Relaxed structures: Pna21 ZnCl2(010) on F-43m CdTe(110)

3 cells of ZnCl2(010) on 4 of CdTe(110), with [100] along [001]; the film is strained by +2.5% and +1.6% in the plane and −1.6% along its normal. The learned potential PET-MAD placed the film on the substrate, for up to three pairs of terminations. DFT then relaxed up to 6 Å on each side of the interface, with the rest of the substrate held and the rest of the film rigid, and the same atoms of each slab alone.

The interface (40 Cd, 60 Cl, 40 Te and 30 Zn atoms), relaxed in r2SCAN+rVV10:
170
Lattice="0 6.5269 0 -18.4609 0 0 0 0 53.76" pbc="T T F"
Te -13.848 5.041 6.919
Te -9.233 5.041 6.919
Te -4.618 5.041 6.919
Te -0.002 5.041 6.919
Cd -16.157 3.733 7.726
Cd -11.542 3.733 7.726
Cd -6.927 3.733 7.726
Cd -2.311 3.733 7.726
Cd -13.847 6.459 9.339
Cd -9.231 6.459 9.339
Cd -4.616 6.459 9.339
Cd -0.001 6.459 9.339
Te -16.156 1.579 9.468
Te -11.541 1.579 9.468
Te -6.926 1.579 9.468
Te -2.31 1.579 9.468
Cd -16.153 3.264 11.73
Cd -11.538 3.264 11.73
Cd -6.923 3.264 11.73
Cd -2.308 3.264 11.73
Te -13.846 4.895 11.73
Te -9.23 4.895 11.73
Te -4.615 4.895 11.73
Te 0 4.895 11.73
Cd -13.846 0 14.037
Cd -9.23 0 14.037
Cd -4.615 0 14.037
Cd 0 0 14.037
Te -16.153 1.632 14.037
Te -11.538 1.632 14.037
Te -6.923 1.632 14.037
Te -2.308 1.632 14.037
Cd -16.153 3.264 16.345
Cd -11.538 3.264 16.345
Cd -6.923 3.264 16.345
Cd -2.308 3.264 16.345
Te -13.846 4.895 16.345
Te -9.23 4.895 16.345
Te -4.615 4.895 16.345
Te 0 4.895 16.345
Cd -13.846 0 18.653
Cd -9.23 0 18.653
Cd -4.615 0 18.653
Cd 0 0 18.653
Te -16.153 1.632 18.653
Te -11.538 1.632 18.653
Te -6.923 1.632 18.653
Te -2.308 1.632 18.653
Cd -16.153 3.264 20.96
Cd -11.538 3.264 20.96
Cd -6.923 3.264 20.96
Cd -2.308 3.264 20.96
Te -13.846 4.895 20.96
Te -9.23 4.895 20.96
Te -4.615 4.895 20.96
Te 0 4.895 20.96
Cd -13.846 0 23.268
Cd -9.23 0 23.268
Cd -4.615 0 23.268
Cd 0 0 23.268
Te -16.153 1.632 23.268
Te -11.538 1.632 23.268
Te -6.923 1.632 23.268
Te -2.308 1.632 23.268
Te -9.244 4.54 25.263
Cd -16.112 3.454 25.439
Cd -2.312 3.45 25.463
Te -13.722 4.859 25.532
Te -4.697 4.926 25.634
Cd -6.87 3.095 25.695
Te -18.439 5.064 25.696
Cd -11.582 2.968 25.761
Cd -9.435 6.256 27.361
Cd -18.331 0.641 27.624
Cd -13.838 0.019 27.765
Te -2.398 1.847 27.785
Te -15.916 1.983 27.821
Cd -4.616 0.039 27.935
Te -7.151 1.345 27.889
Te -11.458 1.421 28.041
Cl -9.394 4.797 29.46
Cl -15.525 5.536 29.544
Zn -8.131 2.954 29.741
Cl -3.189 5.495 29.808
Zn -15.001 3.378 29.887
Zn -2.345 3.4 29.861
Cl -0.061 3.737 30.139
Cl -12.729 3.781 30.144
Cl -6.063 3.856 30.303
Cl -9.291 2.119 31.542
Zn -11.541 2.547 31.673
Cl -12.405 0.423 31.832
Cl -0.049 0.38 31.816
Cl -6.121 0.46 31.847
Cl -3.026 2.447 31.824
Cl -15.546 2.512 31.905
Zn -17.808 2.533 31.954
Zn -5.282 2.568 32.003
Cl -12.146 3.616 33.609
Cl -15.446 5.808 33.648
Zn -11.552 5.812 33.623
Cl -3.119 5.82 33.646
Zn -17.714 5.78 33.658
Cl -9.264 5.808 33.653
Zn -5.401 5.789 33.663
Cl -6.103 3.637 33.811
Cl -0.074 3.661 33.764
Cl -12.358 0.237 35.538
Cl -6.205 0.237 35.538
Cl -0.051 0.237 35.538
Zn -14.64 0.309 35.531
Zn -8.486 0.309 35.531
Zn -2.333 0.309 35.531
Cl -15.394 2.454 35.543
Cl -9.241 2.454 35.543
Cl -3.087 2.454 35.543
Cl -12.358 3.502 37.369
Cl -6.204 3.502 37.369
Cl -0.051 3.502 37.369
Zn -14.639 3.575 37.376
Zn -8.486 3.575 37.376
Zn -2.332 3.575 37.376
Cl -15.394 5.718 37.367
Cl -9.24 5.718 37.367
Cl -3.087 5.718 37.367
Cl -12.316 0.335 39.245
Cl -6.162 0.335 39.245
Cl -0.008 0.335 39.245
Zn -17.717 2.479 39.236
Cl -15.436 2.548 39.242
Zn -11.564 2.479 39.236
Cl -9.282 2.548 39.242
Zn -5.41 2.479 39.236
Cl -3.129 2.548 39.242
Cl -12.318 3.598 41.072
Cl -6.165 3.598 41.072
Cl -0.011 3.598 41.072
Zn -17.719 5.741 41.08
Zn -11.565 5.741 41.08
Zn -5.412 5.741 41.08
Cl -15.437 5.812 41.075
Cl -9.284 5.812 41.075
Cl -3.13 5.812 41.075
Zn -14.647 0.246 42.977
Cl -12.369 0.227 42.96
Zn -8.494 0.246 42.977
Cl -6.215 0.227 42.96
Zn -2.34 0.246 42.977
Cl -0.061 0.227 42.96
Cl -15.427 2.385 43.018
Cl -9.274 2.385 43.018
Cl -3.12 2.385 43.018
Cl -15.463 5.647 44.77
Cl -9.309 5.647 44.77
Cl -3.156 5.647 44.77
Zn -14.664 3.518 44.852
Cl -12.394 3.541 44.876
Zn -8.511 3.518 44.852
Cl -6.241 3.541 44.876
Zn -2.357 3.518 44.852
Cl -0.087 3.541 44.876
Zn -17.662 1.898 46.145
Zn -11.508 1.898 46.145
Zn -5.354 1.898 46.145
Cl -15.574 2.521 46.694
Cl -9.42 2.521 46.694
Cl -3.267 2.521 46.694
Cl -12.543 0.208 46.841
Cl -6.389 0.208 46.841
Cl -0.235 0.208 46.841

The strained slab of Pna21 ZnCl2(010) alone (60 Cl and 30 Zn atoms), relaxed in r2SCAN+rVV10:
90
Lattice="0 6.5269 0 -18.4609 0 0 0 0 30.24" pbc="T T F"
Cl -15.614 5.828 6.62
Cl -9.462 5.827 6.623
Cl -3.308 5.827 6.618
Cl -12.492 3.541 6.76
Cl -6.338 3.542 6.76
Cl -0.183 3.544 6.761
Zn -14.576 4.138 7.32
Zn -8.423 4.137 7.321
Zn -2.268 4.138 7.319
Zn -17.745 2.535 8.586
Cl -15.474 2.499 8.573
Zn -11.591 2.534 8.585
Cl -9.32 2.497 8.573
Zn -5.437 2.534 8.586
Cl -3.166 2.499 8.573
Cl -12.394 0.406 8.665
Cl -6.24 0.406 8.665
Cl -0.087 0.407 8.666
Cl -12.351 3.668 10.419
Cl -6.198 3.669 10.419
Cl -0.045 3.669 10.42
Zn -17.722 5.808 10.448
Zn -11.568 5.807 10.449
Zn -5.415 5.808 10.449
Cl -15.445 5.823 10.47
Cl -9.291 5.822 10.47
Cl -3.137 5.823 10.47
Zn -14.64 0.309 12.349
Zn -8.486 0.309 12.349
Zn -2.333 0.309 12.349
Cl -12.358 0.237 12.357
Cl -6.205 0.237 12.357
Cl -0.051 0.237 12.357
Cl -15.394 2.454 12.361
Cl -9.241 2.454 12.361
Cl -3.087 2.454 12.361
Cl -12.358 3.502 14.187
Cl -6.204 3.502 14.187
Cl -0.051 3.502 14.187
Zn -14.639 3.575 14.194
Zn -8.486 3.575 14.194
Zn -2.332 3.575 14.194
Cl -15.394 5.718 14.185
Cl -9.24 5.718 14.185
Cl -3.087 5.718 14.185
Cl -12.316 0.335 16.063
Cl -6.162 0.335 16.063
Cl -0.008 0.335 16.063
Zn -17.717 2.479 16.055
Cl -15.436 2.548 16.061
Zn -11.564 2.479 16.055
Cl -9.282 2.548 16.061
Zn -5.41 2.479 16.055
Cl -3.129 2.548 16.061
Cl -12.318 3.598 17.89
Cl -6.165 3.598 17.89
Cl -0.011 3.598 17.89
Zn -17.719 5.741 17.898
Zn -11.565 5.741 17.898
Zn -5.412 5.741 17.898
Cl -15.437 5.812 17.893
Cl -9.284 5.812 17.893
Cl -3.13 5.812 17.893
Zn -14.647 0.246 19.795
Cl -12.369 0.227 19.778
Zn -8.494 0.246 19.795
Cl -6.215 0.227 19.778
Zn -2.34 0.246 19.795
Cl -0.061 0.227 19.778
Cl -15.427 2.385 19.836
Cl -9.274 2.385 19.836
Cl -3.12 2.385 19.836
Cl -15.463 5.647 21.588
Cl -9.309 5.647 21.588
Cl -3.156 5.647 21.588
Zn -14.664 3.518 21.671
Cl -12.394 3.541 21.694
Zn -8.511 3.518 21.671
Cl -6.241 3.541 21.694
Zn -2.357 3.518 21.671
Cl -0.087 3.541 21.694
Zn -17.662 1.898 22.963
Zn -11.508 1.898 22.963
Zn -5.354 1.898 22.963
Cl -15.574 2.521 23.512
Cl -9.42 2.521 23.512
Cl -3.267 2.521 23.512
Cl -12.543 0.208 23.659
Cl -6.389 0.208 23.659
Cl -0.235 0.208 23.659

The interface (40 Cd, 60 Cl, 40 Te and 30 Zn atoms), relaxed in r2SCAN+rVV10:
170
Lattice="0 6.5269 0 -18.4609 0 0 0 0 53.76" pbc="T T F"
Te -13.848 5.041 6.843
Te -9.233 5.041 6.843
Te -4.618 5.041 6.843
Te -0.002 5.041 6.843
Cd -16.157 3.733 7.649
Cd -11.542 3.733 7.649
Cd -6.927 3.733 7.649
Cd -2.311 3.733 7.649
Cd -13.847 6.459 9.263
Cd -9.231 6.459 9.263
Cd -4.616 6.459 9.263
Cd -0.001 6.459 9.263
Te -16.156 1.579 9.391
Te -11.541 1.579 9.391
Te -6.926 1.579 9.391
Te -2.31 1.579 9.391
Cd -16.153 3.264 11.653
Cd -11.538 3.264 11.653
Cd -6.923 3.264 11.653
Cd -2.308 3.264 11.653
Te -13.846 4.895 11.653
Te -9.23 4.895 11.653
Te -4.615 4.895 11.653
Te 0 4.895 11.653
Cd -13.846 0 13.961
Cd -9.23 0 13.961
Cd -4.615 0 13.961
Cd 0 0 13.961
Te -16.153 1.632 13.961
Te -11.538 1.632 13.961
Te -6.923 1.632 13.961
Te -2.308 1.632 13.961
Cd -16.153 3.264 16.268
Cd -11.538 3.264 16.268
Cd -6.923 3.264 16.268
Cd -2.308 3.264 16.268
Te -13.846 4.895 16.268
Te -9.23 4.895 16.268
Te -4.615 4.895 16.268
Te 0 4.895 16.268
Cd -13.846 0 18.576
Cd -9.23 0 18.576
Cd -4.615 0 18.576
Cd 0 0 18.576
Te -16.153 1.632 18.576
Te -11.538 1.632 18.576
Te -6.923 1.632 18.576
Te -2.308 1.632 18.576
Cd -16.153 3.264 20.884
Cd -11.538 3.264 20.884
Cd -6.923 3.264 20.884
Cd -2.308 3.264 20.884
Te -13.846 4.895 20.884
Te -9.23 4.895 20.884
Te -4.615 4.895 20.884
Te 0 4.895 20.884
Cd -13.846 0 23.191
Cd -9.23 0 23.191
Cd -4.615 0 23.191
Cd 0 0 23.191
Te -16.153 1.632 23.191
Te -11.538 1.632 23.191
Te -6.923 1.632 23.191
Te -2.308 1.632 23.191
Te -4.647 4.649 25.328
Te -9.222 4.825 25.401
Cd -16.088 3.333 25.454
Cd -11.562 3.258 25.513
Cd -2.187 3.251 25.505
Te -18.421 4.958 25.579
Te -13.808 5.001 25.553
Cd -7.016 3.041 25.654
Cd -4.905 6.495 27.314
Cd -9.106 0.031 27.598
Te -2.532 1.475 27.685
Te -16.274 1.726 27.792
Cd -13.874 0.15 27.89
Te -11.432 1.722 27.892
Te -6.896 1.643 28.05
Cd -0.159 6.491 27.984
Cl -8.478 4.442 29.104
Cl -13.925 4.389 29.294
Zn -3.048 3.223 29.549
Cl -1.089 4.315 29.455
Zn -10.439 3.437 29.655
Zn -15.966 3.487 29.69
Cl -4.449 5.237 29.785
Cl -16.87 5.675 30.15
Cl -11.224 5.57 30.356
Cl -4.319 2.271 31.221
Zn -3.696 0.108 31.468
Cl -7.628 0.278 31.642
Cl -1.428 0.391 31.684
Cl -10.511 2.425 31.717
Cl -16.734 2.583 31.666
Zn -9.897 0.233 31.754
Cl -13.778 0.543 31.789
Zn -16.03 0.446 31.858
Cl -4.524 5.882 33.45
Cl -7.54 3.711 33.522
Cl -1.413 3.728 33.523
Cl -13.694 3.771 33.53
Zn -6.806 5.862 33.541
Zn -0.651 5.863 33.548
Zn -12.889 5.889 33.552
Cl -16.843 5.95 33.696
Cl -10.638 5.954 33.76
Cl -13.725 0.474 35.366
Cl -7.571 0.474 35.366
Cl -1.417 0.474 35.366
Zn -12.97 2.617 35.376
Zn -6.816 2.617 35.376
Zn -0.663 2.617 35.376
Cl -16.842 2.69 35.368
Cl -10.689 2.69 35.368
Cl -4.535 2.69 35.368
Cl -13.767 3.643 37.242
Cl -7.613 3.643 37.242
Cl -1.459 3.643 37.242
Zn -16.048 3.713 37.236
Zn -9.894 3.713 37.236
Zn -3.741 3.713 37.236
Cl -16.8 5.857 37.245
Cl -10.646 5.857 37.245
Cl -4.493 5.857 37.245
Cl -13.768 0.38 39.075
Cl -7.614 0.38 39.075
Cl -1.461 0.38 39.075
Zn -16.05 0.451 39.079
Zn -9.896 0.451 39.079
Zn -3.742 0.451 39.079
Cl -16.803 2.594 39.071
Cl -10.649 2.594 39.071
Cl -4.495 2.594 39.071
Zn -12.971 5.883 40.94
Zn -6.817 5.883 40.94
Zn -0.663 5.883 40.94
Cl -16.843 5.955 40.948
Cl -10.689 5.955 40.948
Cl -4.535 5.955 40.948
Cl -13.725 3.738 40.952
Cl -7.571 3.738 40.952
Cl -1.418 3.738 40.952
Cl -13.724 0.483 42.78
Cl -7.57 0.483 42.78
Cl -1.416 0.483 42.78
Zn -12.947 2.624 42.78
Zn -6.793 2.624 42.78
Zn -0.64 2.624 42.78
Cl -16.826 2.709 42.764
Cl -10.673 2.709 42.764
Cl -4.519 2.709 42.764
Cl -13.75 3.606 44.662
Cl -7.596 3.606 44.662
Cl -1.442 3.606 44.662
Zn -16.03 3.717 44.654
Zn -9.876 3.717 44.654
Zn -3.722 3.717 44.654
Cl -16.859 5.809 44.772
Cl -10.706 5.809 44.772
Cl -4.552 5.809 44.772
Zn -15.562 0.576 46.096
Zn -9.408 0.576 46.096
Zn -3.254 0.576 46.096
Cl -16.729 2.463 46.425
Cl -10.576 2.463 46.425
Cl -4.422 2.463 46.425
Cl -13.688 0.039 46.889
Cl -7.535 0.039 46.889
Cl -1.381 0.039 46.889

The strained slab of Pna21 ZnCl2(010) alone (60 Cl and 30 Zn atoms), relaxed in r2SCAN+rVV10:
90
Lattice="0 6.5269 0 -18.4609 0 0 0 0 30.72" pbc="T T F"
Cl -13.709 3.291 6.627
Cl -7.558 3.292 6.624
Cl -1.403 3.293 6.625
Cl -16.743 5.727 7.098
Cl -10.59 5.727 7.098
Cl -4.437 5.727 7.097
Zn -15.576 3.839 7.425
Zn -9.425 3.839 7.423
Zn -3.27 3.839 7.424
Cl -16.867 2.548 8.76
Cl -10.717 2.548 8.759
Cl -4.561 2.547 8.76
Cl -13.758 0.341 8.859
Cl -7.605 0.34 8.859
Cl -1.452 0.34 8.86
Zn -16.04 0.455 8.868
Zn -9.887 0.456 8.868
Zn -3.733 0.455 8.868
Cl -13.734 3.743 10.748
Cl -7.58 3.743 10.748
Cl -1.427 3.742 10.748
Zn -12.957 5.884 10.741
Zn -6.803 5.884 10.741
Zn -0.65 5.884 10.741
Cl -16.837 5.969 10.759
Cl -10.684 5.97 10.758
Cl -4.53 5.97 10.758
Cl -13.732 0.473 12.574
Cl -7.578 0.473 12.574
Cl -1.424 0.473 12.574
Zn -12.977 2.616 12.583
Zn -6.823 2.616 12.583
Zn -0.67 2.616 12.583
Cl -16.849 2.689 12.575
Cl -10.696 2.689 12.575
Cl -4.542 2.689 12.575
Cl -13.774 3.642 14.449
Cl -7.62 3.642 14.449
Cl -1.466 3.642 14.449
Zn -16.055 3.711 14.443
Zn -9.901 3.711 14.443
Zn -3.748 3.711 14.443
Cl -16.807 5.855 14.452
Cl -10.653 5.855 14.452
Cl -4.5 5.855 14.452
Zn -16.057 0.449 16.287
Cl -13.775 0.379 16.282
Zn -9.903 0.449 16.287
Cl -7.621 0.379 16.282
Zn -3.749 0.449 16.287
Cl -1.468 0.379 16.282
Cl -16.81 2.593 16.278
Cl -10.656 2.593 16.278
Cl -4.503 2.593 16.278
Zn -12.978 5.882 18.148
Zn -6.824 5.882 18.148
Zn -0.67 5.882 18.148
Cl -13.732 3.737 18.16
Cl -7.578 3.737 18.16
Cl -1.425 3.737 18.16
Cl -16.85 5.954 18.155
Cl -10.696 5.954 18.155
Cl -4.543 5.954 18.155
Cl -13.731 0.481 19.988
Cl -7.577 0.481 19.988
Cl -1.423 0.481 19.988
Zn -12.954 2.623 19.987
Zn -6.801 2.623 19.987
Zn -0.647 2.623 19.987
Cl -16.834 2.707 19.971
Cl -10.68 2.707 19.971
Cl -4.526 2.707 19.971
Cl -13.757 3.605 21.87
Cl -7.603 3.605 21.87
Cl -1.45 3.605 21.87
Zn -16.037 3.715 21.862
Zn -9.883 3.715 21.862
Zn -3.729 3.715 21.862
Cl -16.866 5.807 21.979
Cl -10.713 5.807 21.979
Cl -4.559 5.807 21.979
Zn -15.569 0.575 23.304
Zn -9.415 0.575 23.304
Zn -3.261 0.575 23.304
Cl -16.736 2.462 23.633
Cl -10.583 2.462 23.633
Cl -4.429 2.462 23.633
Cl -13.695 0.038 24.096
Cl -7.542 0.038 24.096
Cl -1.388 0.038 24.096
